Relaxed structures from a DFT study of interstitial H in amorphous In-Ga-Zn oxide (In:Ga:Zn = 3:1:2)

They can include metastable forms and reference structures, such as a clean host or a free molecule. Learned potentials proposed many of the starting structures, and made any amorphous part.

A periodic cell (Ga12HIn36O96Zn24, charge -1), relaxed in HSE06:
169
Lattice="13.0138 0 0 0 13.0138 0 0 0 13.0138" pbc="T T T"
O 12.243 2.771 0.044
Zn 7.33 7.54 0
O 3.256 3.463 0.308
In 8.536 4.323 0.328
O 10.879 0.009 0.382
In 5.287 4.349 0.436
O 7.71 12.994 0.449
O 1.891 8.103 0.49
O 4.947 12.738 0.596
Zn 10.267 9.016 0.737
O 4.56 9.671 0.663
O 6.819 3.06 1.206
O 9.501 10.719 1.246
Zn 12.152 11.819 1.241
Ga 9.329 12.569 1.205
In 1.024 6.437 1.332
In 1.425 9.973 1.312
O 12.425 5.05 1.402
Zn 3.384 0.474 1.46
Zn 10.749 6.03 1.531
Ga 12.419 3.228 1.825
O 4.641 7.184 1.794
O 7.409 8.307 1.763
Zn 6.399 12.675 1.887
O 9.049 5.197 2.168
O 12.349 10.083 2.243
In 2.748 3.446 2.318
O 10.286 7.75 2.316
In 5.489 8.988 2.329
Zn 8.244 10.067 2.445
O 0.911 2.546 2.578
O 4.879 4.444 2.612
O 2.343 5.413 2.566
O 3.924 1.824 2.748
O 10.89 2.788 2.727
O 6.476 10.896 2.74
H 4.426 11.684 2.724
O 12.604 12.886 2.83
O 9.257 0.132 2.965
O 3.629 12.134 3.034
In 6.054 2.813 3.211
O 0.312 7.046 3.204
Ga 4.697 6.153 3.296
In 8.348 7.198 3.267
O 6.28 0.69 3.536
In 11.93 8.473 3.548
In 11.038 0.942 3.674
Zn 0.985 1.028 3.814
In 9.604 4.019 3.879
In 2.557 10.408 3.986
O 6.315 6.705 4.118
O 4.564 9.423 4.142
Zn 12.691 11.318 4.103
O 7.875 2.942 4.193
O 8.24 9.255 4.225
In 1.586 6.025 4.489
In 4.296 0.606 4.551
O 0.504 9.544 4.603
In 8.077 0.812 4.664
O 3.614 6.571 4.739
O 8.864 5.852 4.752
O 1.451 12.067 4.778
In 6.39 10.6 4.854
O 11.317 4.66 5.033
O 12.572 1.441 5.167
O 4.902 2.577 5.232
O 11.068 11.649 5.169
O 2.417 1.393 5.295
O 1.415 4.137 5.277
O 10.799 8.258 5.29
O 9.908 1.535 5.495
In 9.67 10.146 5.505
O 8.037 11.721 5.564
O 4.957 11.942 5.626
Zn 7.11 5.853 5.655
Zn 3.043 3.222 5.821
In 4.368 8.165 5.87
In 12.6 3.356 6.034
In 10.368 6.267 6.102
O 2.79 9.653 6.196
Ga 1.601 0.05 6.332
O 1.113 7.187 6.264
Ga 0.997 9.044 6.266
O 6.138 9.299 6.527
In 11.22 0.244 6.612
O 7.45 1.238 6.664
O 6.539 4.546 6.949
In 5.966 2.564 7.019
O 7.972 6.819 7.204
Zn 9.491 2.56 7.294
O 0.084 12.723 7.345
O 9.807 4.56 7.39
O 9.221 9.463 7.43
In 4.253 11.193 7.442
O 3.538 4.133 7.473
Ga 7.565 8.566 7.494
In 7.701 12.386 7.54
O 2.936 12.765 7.537
O 12.835 9.482 7.596
O 11.544 2.127 7.73
Ga 0.349 6.438 7.726
O 4.488 7.21 7.698
O 0.053 4.602 7.8
Zn 4.949 5.389 7.793
O 11.553 6.821 7.78
O 9.708 12.535 7.903
Zn 11.014 8.711 8.084
O 1.37 2.181 8.463
O 5.968 11.951 8.508
In 7.975 5.067 8.555
O 4.968 1.957 8.704
In 0.148 11.193 8.671
O 8.244 2.913 8.838
In 1.968 4.152 8.775
Zn 3.001 1.165 8.86
In 11.121 4.881 9.026
Zn 3.223 7.627 9.01
O 3.825 9.842 8.972
O 1.673 6.376 9.079
Ga 12.7 1.959 9.226
O 7.169 8.832 9.281
O 5.98 5.057 9.567
Zn 5.448 0.317 9.849
O 1.748 11.483 9.819
Zn 10.135 12.274 9.771
O 9.369 5.712 9.934
Zn 5.071 3.375 10.043
O 10.653 8.697 9.999
O 11.725 11.266 10.087
In 5.438 9.375 10.245
O 12 3.38 10.254
O 10.119 1.095 10.372
Ga 8.533 2.01 10.389
In 8.77 9.379 10.433
O 2.999 3.53 10.526
O 12.111 6.082 10.533
O 0.855 8.944 10.48
Ga 2.475 9.913 10.516
O 3.589 0.656 10.65
O 0.013 0.802 10.669
O 7.104 0.842 10.757
O 3.458 8.293 10.838
O 8.821 11.318 10.784
Zn 0.772 7.071 10.865
Zn 5.909 6.138 11.113
In 10.369 6.994 11.31
O 5.779 11.107 11.336
In 12.228 9.81 11.426
In 1.586 12.614 11.568
O 5.926 7.972 11.732
Zn 7.407 12.135 11.69
In 11.415 1.32 11.913
Ga 3.477 2.057 11.945
O 5.288 2.721 11.892
Zn 2.678 4.789 11.963
O 8.639 2.724 12.088
In 12.24 4.58 12.063
O 2.874 10.922 12.067
O 4.276 5.803 12.242
O 8.925 8.279 12.213
O 1.059 5.691 12.284
Zn 6.925 1.761 12.681
O 10.325 5.376 12.7
O 11.667 8.275 12.654
Ga 4.564 11.215 12.707
O 6.98 5.576 12.769
O 0.295 11.162 12.79
In 3.917 7.801 12.876
O 2.307 0.951 12.967

A periodic cell (Ga12In36O96Zn24), relaxed in r2SCAN:
168
Lattice="13.0138 0 0 0 13.0138 0 0 0 13.0138" pbc="T T T"
O 12.291 2.737 0.049
Zn 7.366 7.466 0.048
O 2.215 0.717 0.097
O 3.336 3.248 0.232
In 0.631 9.418 0.232
In 8.64 4.305 0.294
In 5.368 4.288 0.408
O 4.733 12.87 0.54
O 7.691 12.956 0.495
O 10.961 0.124 0.636
O 2.007 7.99 0.581
O 4.534 9.691 0.592
Zn 10.345 9.077 0.713
O 6.943 3.035 1.196
In 1.115 6.275 1.294
O 9.542 10.742 1.268
Zn 12.236 11.819 1.344
Ga 9.339 12.584 1.274
O 12.466 4.997 1.435
Zn 10.83 6.036 1.563
Zn 3.013 0.143 1.705
Ga 12.418 3.177 1.834
O 4.686 7.168 1.762
O 7.389 8.325 1.758
Zn 6.226 12.677 1.84
O 12.46 9.954 1.897
O 9.1 5.231 2.146
In 2.764 3.326 2.234
O 10.374 7.79 2.268
In 5.436 9.033 2.286
Zn 8.21 10.107 2.384
O 4.93 4.428 2.548
O 3.947 1.716 2.643
O 0.907 2.462 2.584
O 2.408 5.295 2.55
O 6.451 10.921 2.693
O 10.904 2.746 2.769
O 9.287 0.071 3.063
O 0.377 7.077 3.1
O 12.712 12.697 3.093
In 6.063 2.783 3.17
In 8.418 7.28 3.237
Ga 4.677 6.122 3.267
O 2.754 12.372 3.404
O 6.218 0.636 3.528
In 12.081 8.587 3.454
In 11.08 0.899 3.726
Zn 1.044 1.03 3.896
In 9.603 4.051 3.874
O 4.541 9.452 4.119
O 7.866 2.964 4.168
O 6.198 6.829 4.231
O 8.252 9.306 4.177
In 1.554 5.98 4.42
In 4.217 0.643 4.508
O 0.782 9.721 4.473
In 2.848 10.727 4.63
Zn 12.909 11.489 4.649
In 8.037 0.843 4.655
O 8.836 5.928 4.726
O 3.575 6.515 4.702
In 6.361 10.625 4.819
O 11.309 4.784 4.97
O 4.831 2.628 5.125
O 12.557 1.447 5.232
O 1.372 4.11 5.248
O 10.909 8.425 5.184
O 2.35 1.385 5.381
O 11.137 11.716 5.43
O 9.838 1.626 5.526
In 9.665 10.219 5.455
O 7.985 11.752 5.546
O 4.621 11.823 5.562
Zn 3.039 3.296 5.663
Zn 7.113 5.918 5.672
In 4.578 8.032 5.77
In 12.527 3.452 6.013
In 10.34 6.401 6.087
O 0.982 7.133 6.091
Ga 1.112 8.957 6.13
O 1.274 11.803 6.105
O 2.921 9.439 6.345
O 7.085 1.178 6.516
O 6.203 9.32 6.479
In 11.138 0.417 6.736
Ga 1.571 0.573 6.868
O 6.593 4.575 6.944
In 5.792 2.661 7.005
Zn 9.47 2.688 7.231
O 8.039 6.883 7.205
O 3.662 4.126 7.321
O 9.793 4.658 7.328
O 9.229 9.572 7.395
Ga 7.606 8.632 7.486
In 7.572 12.46 7.512
O 0.034 9.249 7.585
In 4.119 11.365 7.589
O 11.492 2.419 7.703
O 0.047 4.793 7.735
Ga 0.237 6.677 7.696
O 4.636 7.226 7.699
O 11.44 6.973 7.787
O 3.016 0.057 7.895
O 12.927 0.244 7.853
Zn 5.01 5.401 7.856
O 9.509 12.847 7.939
Zn 11.012 8.941 8.079
In 0.333 11.24 8.108
O 1.416 2.26 8.258
In 1.979 4.33 8.52
In 8.017 5.079 8.556
O 5.914 11.923 8.56
O 5.086 2.003 8.829
O 8.319 2.892 8.809
O 1.664 6.605 8.948
Zn 3.268 7.753 8.856
In 11.169 4.813 8.967
O 3.776 9.89 9.009
Ga 12.739 1.87 9.123
Zn 3.114 1.591 9.168
O 11.548 10.977 9.184
O 7.16 8.916 9.275
O 6.043 5.037 9.586
Zn 10.126 12.212 9.64
O 1.484 11.298 9.769
Zn 5.507 0.332 9.897
O 9.426 5.609 9.973
O 10.545 8.641 9.982
O 12.101 3.341 10.194
Zn 5.105 3.4 10.183
O 3.066 3.67 10.169
Ga 8.66 1.946 10.325
In 5.416 9.394 10.269
O 10.236 0.985 10.372
O 12.174 6.072 10.498
Ga 2.423 9.867 10.482
In 8.68 9.334 10.564
O 7.253 0.742 10.711
O 0.063 0.827 10.67
O 3.654 0.601 10.803
Zn 0.871 6.969 10.813
O 3.481 8.259 10.795
O 0.855 8.895 10.939
In 12.012 9.964 10.914
O 9.108 11.249 11.002
Zn 5.941 6.135 11.101
In 10.419 6.946 11.284
O 5.822 11.138 11.381
In 1.556 12.605 11.458
O 5.984 7.959 11.738
Zn 7.538 12.081 11.696
Zn 2.748 4.526 11.842
In 11.469 1.243 11.966
O 5.415 2.564 11.95
O 8.791 2.67 12.049
In 12.312 4.505 11.996
O 2.798 10.908 12.006
O 1.174 5.561 12.236
O 4.296 5.694 12.217
O 8.989 8.198 12.292
Ga 3.826 1.53 12.439
O 11.758 8.527 12.527
O 12.972 11.285 12.453
Zn 7.116 1.731 12.681
O 10.439 5.378 12.711
O 7.045 5.536 12.73
Ga 4.487 11.249 12.667
In 3.976 7.739 12.83
